Relaxed point defects in NiGa2O4 (Imma)

Each is one defect in a periodic cell, named by the atoms that it adds and removes. Nearby atoms may have rearranged, and its site needn't be the most stable one. Unless it was free, the lattice is the bulk crystal's, which may come from another functional.

One Ga vacancy (Ga31Ni16O64, net moment 1 μB), relaxed in r2SCAN+U:
111
Lattice="-11.5804 0 0 -5.7902 5.9091 8.2565 11.5804 0 -16.5129" pbc="T T T"
Ga 5.812 0.011 -16.491
O 0.049 0.075 -14.566
O 5.793 0.055 -14.547
O 8.676 0.034 -14.373
O 2.89 0.065 -14.399
O 1.629 1.49 -12.674
O -1.658 1.489 -12.482
Ga 2.863 0.029 -12.407
Ga -2.844 0.058 -12.385
O 4.262 1.479 -12.381
O 7.277 1.501 -12.374
Ga -2.833 2.924 -12.384
Ga 5.782 1.49 -11.29
O 2.853 2.994 -10.456
O -2.854 3.071 -10.396
O 5.775 3.015 -10.215
O -0.115 3.25 -10.155
Ga -2.843 1.497 -9.392
Ga 2.845 1.483 -9.379
Ga 0.006 0.005 -8.282
Ga 5.796 0.021 -8.263
O -4.417 1.496 -8.278
O -1.345 1.474 -8.265
O 1.344 1.506 -8.267
O 4.408 1.485 -8.276
Ga -0.01 2.975 -8.281
Ga 5.781 2.959 -8.263
O -4.451 4.447 -8.282
O 4.419 4.442 -8.274
O -1.392 4.491 -8.262
O 1.368 4.464 -8.257
Ga 5.758 5.907 -8.257
Ga -2.927 4.438 -7.19
Ga 2.888 4.437 -7.161
O -5.792 0.029 -6.301
O 0.01 0.042 -6.316
O -5.791 2.949 -6.301
O -0.009 2.937 -6.316
Ni -4.349 1.489 -6.21
Ni -1.442 1.486 -6.21
Ni 1.443 1.493 -6.206
Ni 4.347 1.491 -6.204
O -2.893 0.055 -6.099
O 2.898 0.061 -6.103
O -2.9 2.929 -6.108
O 2.892 2.914 -6.094
Ga 0.013 4.447 -5.221
Ga -5.797 4.481 -5.199
Ga -2.897 2.978 -4.161
Ga -2.894 0.007 -4.145
O -7.328 1.487 -4.139
O -4.252 1.492 -4.146
O -1.54 1.504 -4.133
O 1.542 1.476 -4.129
Ga 2.896 2.977 -4.139
O -7.325 4.421 -4.121
O -4.256 4.433 -4.107
O 1.543 4.442 -4.121
O -1.548 4.454 -4.142
Ga -5.791 1.49 -3.061
Ga 0.003 1.49 -3.044
O -8.681 2.985 -2.163
O -2.943 3.052 -2.171
O -2.957 5.848 -2.182
O -8.672 5.864 -2.156
Ni -7.226 4.438 -2.059
Ni -1.445 4.455 -2.083
Ni 1.453 4.45 -2.073
O -5.744 2.994 -1.957
O 0.001 3 -1.958
Ni -4.342 4.41 -2.039
O -0.012 5.875 -1.959
O -5.681 5.642 -1.902
Ga -8.651 1.484 -1.075
Ga -2.903 1.495 -1.091
O -7.13 1.492 0.013
O -4.426 1.488 0.005
O -1.352 1.497 -0.018
Ga -5.785 2.969 0.021
Ga -0.016 2.982 -0.001
O -10.226 4.442 -0.02
O -7.156 4.416 0.007
O -4.397 4.409 -0.018
O -1.355 4.446 -0.021
O -10.193 1.484 0.079
Ga -2.878 4.448 1.09
Ga -8.692 4.456 1.07
O -11.528 2.901 1.947
Ni -10.08 1.489 2.021
O -5.78 2.926 1.965
Ni -13.029 1.489 2.081
Ni -7.217 1.488 2.076
Ni -4.327 1.492 2.082
O -8.681 2.912 2.111
O -2.896 2.951 2.142
Ga -5.77 4.441 3.035
Ga -11.572 4.406 3.057
Ga -8.708 2.949 4.102
O -7.327 4.437 4.117
O -4.237 4.444 4.134
O -10.031 4.453 4.124
Ga -2.891 5.906 4.1
O -13.099 4.47 4.161
O -14.427 5.844 6.104
O -8.692 5.894 6.075
Ni -10.149 4.448 6.191
Ni -7.253 4.436 6.178
Ni -4.354 4.435 6.179
Ni -13.031 4.484 6.227
O -11.622 5.895 6.301
O -5.779 5.89 6.3

One Ni vacancy (Ga32Ni15O64, net moment 2.2 μB), relaxed in r2SCAN+U:
111
Lattice="-11.5804 0 0 -5.7902 5.9091 8.2565 11.5804 0 -16.5129" pbc="T T T"
Ga 0.079 0.035 -16.454
O 5.805 0.064 -14.552
O -0.123 0.038 -14.546
O 8.73 0.103 -14.355
Ni -1.407 1.476 -14.431
Ni 7.232 1.475 -14.446
Ga 2.811 0.032 -12.468
Ga -2.898 0.005 -12.364
O -1.545 1.475 -12.362
O 4.241 1.476 -12.402
O 7.323 1.475 -12.383
Ga -2.898 2.945 -12.363
O 1.546 1.476 -12.281
Ga 0.015 1.476 -11.286
Ga 5.756 1.475 -11.31
O -2.902 3 -10.405
O 2.908 3.023 -10.432
Ni -1.447 4.43 -10.316
Ni 7.232 4.432 -10.317
O -0.002 3.009 -10.208
O 5.789 2.999 -10.225
Ga 2.896 1.476 -9.385
Ga -2.901 1.475 -9.328
O -4.443 1.475 -8.252
O -1.354 1.476 -8.252
O 1.366 1.476 -8.261
O 4.423 1.475 -8.263
Ga 5.78 2.962 -8.254
O -4.425 4.423 -8.251
O -1.343 4.428 -8.267
O 1.377 4.443 -8.252
O 4.44 4.43 -8.278
Ga 0.009 2.958 -8.25
Ga -2.881 4.435 -7.152
Ga 2.929 4.446 -7.175
O -5.799 0.04 -6.292
O 0.005 0.035 -6.295
O -5.799 2.911 -6.292
O 0.005 2.916 -6.295
Ni -4.35 1.476 -6.19
Ni -1.442 1.476 -6.188
Ni 1.452 1.476 -6.195
Ni 4.339 1.475 -6.197
O 2.898 0.025 -6.09
O -2.896 0.059 -6.094
O -2.896 2.892 -6.094
O 2.899 2.926 -6.09
O -2.819 5.901 -6.096
Ga -0.029 4.442 -5.219
Ga -5.812 4.451 -5.228
O -7.328 1.475 -4.133
O -4.249 1.476 -4.13
O -1.531 1.476 -4.124
O 1.535 1.475 -4.128
Ga -2.889 2.962 -4.138
Ga 2.89 2.958 -4.132
O -7.343 4.437 -4.114
O -4.277 4.42 -4.132
O -1.542 4.421 -4.113
O 1.533 4.449 -4.139
Ga -5.784 1.476 -3.044
Ga -0.002 1.475 -3.013
O -8.683 3.009 -2.175
O -2.896 3.001 -2.167
O -2.883 5.837 -2.175
Ni -7.237 4.43 -2.06
Ni -4.338 4.433 -2.069
Ni -1.448 4.43 -2.07
Ni 1.442 4.428 -2.061
O -8.692 5.859 -2.149
O -5.783 3.003 -1.97
O -0.014 3.021 -1.965
O -5.792 5.851 -1.951
O -0.001 5.861 -1.968
Ga -8.694 1.475 -1.092
Ga -2.873 1.476 -1.087
O -10.238 1.475 -0.11
Ga -5.787 0.001 -0.003
O -7.136 1.476 -0.025
O -4.422 1.476 0
O -1.353 1.475 0.009
Ga -5.787 2.95 -0.002
O -10.215 4.437 0.006
O -7.133 4.432 -0.011
O -4.413 4.417 0.004
O -1.349 4.43 -0.021
Ga -5.781 5.902 0.006
Ga -0.01 5.898 0.002
Ga -11.5 2.915 0.06
Ga -8.671 4.426 1.105
Ga -2.861 4.414 1.082
Ni -7.3 1.475 2.036
O -11.701 2.913 1.968
O -5.775 2.888 1.961
O -2.85 2.848 2.158
O -8.61 2.959 2.16
Ga -11.602 4.409 3.028
Ga -5.819 4.418 3.038
Ga -8.769 2.919 4.044
O -13.133 4.423 4.142
O -10.067 4.44 4.124
O -7.332 4.44 4.143
O -4.257 4.411 4.118
Ga -8.679 5.898 4.118
Ga -2.901 5.901 4.125
O -14.473 5.851 6.082
O -8.686 5.86 6.089
Ni -10.128 4.428 6.187
Ni -7.238 4.43 6.186
O -5.804 5.838 6.292
O -11.573 5.857 6.287
